Relaxed surfaces of RhPt2Sn4 (R-3m)

Miller indices refer to the conventional cell with roughly a = 4.3 Å, c = 28.5 Å. A slab's termination, or an adsorbate's site, needn't be the most stable one. Unless it was free, the lattice is the bulk crystal's, which may come from another functional.

A (0001) slab (2 Pt, 1 Rh and 4 Sn atoms), relaxed in RPBE:
7
Lattice="4.3106 0 0 -2.1553 3.7331 0 0 0 21.9894" pbc="T T F"
Sn 0 0 7.285
Pt 0 2.489 8.235
Sn 2.155 1.244 9.759
Rh 0 2.489 10.995
Sn 0 0 12.231
Pt 0 2.489 13.754
Sn 2.155 1.244 14.704

A (0001) slab with OH added as an adsorbate (1 H, 1 O, 6 Pt, 3 Rh and 12 Sn atoms), relaxed in RPBE with the first 12 atoms held:
23
Lattice="0 7.4661 0 -6.4659 3.7331 0 0 0 21.9894" pbc="T T F"
Sn 0 0 6.035
Sn -2.155 3.733 6.035
Sn -4.311 7.466 6.035
Pt -4.311 2.489 6.985
Pt 0 2.489 6.985
Pt -2.155 6.222 6.985
Sn -2.155 1.244 8.509
Sn -4.311 4.977 8.509
Sn 0 4.977 8.509
Rh -4.311 2.489 9.745
Rh 0 2.489 9.745
Rh -2.155 6.222 9.745
Sn -6.464 3.733 11.004
Sn -2.157 3.733 11.004
Sn -4.311 7.459 11.008
Pt -4.311 2.52 12.519
Pt -6.418 6.197 12.532
Pt -2.203 6.197 12.532
Sn -2.149 1.245 13.467
Sn -0.007 4.978 13.467
Sn -4.311 4.936 13.749
O -4.311 4.726 15.779
H -4.311 5.585 16.236

A (0001) slab with OH added as an adsorbate (1 H, 1 O, 6 Pt, 3 Rh and 12 Sn atoms), relaxed in RPBE with the first 12 atoms held:
23
Lattice="0 7.4661 0 -6.4659 3.7331 0 0 0 21.9894" pbc="T T F"
Sn 0 0 6.035
Sn -2.155 3.733 6.035
Sn -4.311 7.466 6.035
Pt -4.311 2.489 6.985
Pt 0 2.489 6.985
Pt -2.155 6.222 6.985
Sn -2.155 1.244 8.509
Sn -4.311 4.977 8.509
Sn 0 4.977 8.509
Rh -4.311 2.489 9.745
Rh 0 2.489 9.745
Rh -2.155 6.222 9.745
Sn -2.193 3.741 11.013
Sn 0 7.45 10.986
Sn -4.272 7.474 11.013
Pt 0 2.56 12.42
Pt -4.209 2.444 12.582
Pt -2.257 6.177 12.582
Sn 0 5.013 13.45
Sn -1.846 1.124 13.704
Sn -4.62 4.857 13.704
O 0 0.888 15.199
H 0 0.128 15.811

A (0001) slab with O2H added as an adsorbate (1 H, 2 O, 6 Pt, 3 Rh and 12 Sn atoms), relaxed in RPBE with the first 12 atoms held:
24
Lattice="0 7.4661 0 -6.4659 3.7331 0 0 0 21.9894" pbc="T T F"
Sn 0 0 6.035
Sn -2.155 3.733 6.035
Sn -4.311 7.466 6.035
Pt -4.311 2.489 6.985
Pt 0 2.489 6.985
Pt -2.155 6.222 6.985
Sn -2.155 1.244 8.509
Sn -4.311 4.977 8.509
Sn 0 4.977 8.509
Rh -4.311 2.489 9.745
Rh 0 2.489 9.745
Rh -2.155 6.222 9.745
Sn 0 0.001 11.008
Sn -2.158 3.735 11.006
Sn -4.311 7.462 11.007
Pt -4.311 2.522 12.522
Pt -6.44 6.204 12.525
Pt -2.185 6.203 12.53
Sn -2.158 1.249 13.488
Sn -0.001 4.976 13.486
Sn -4.323 4.977 13.711
O -4.487 4.994 15.795
O -3.333 4.23 16.334
H -2.935 4.919 16.897
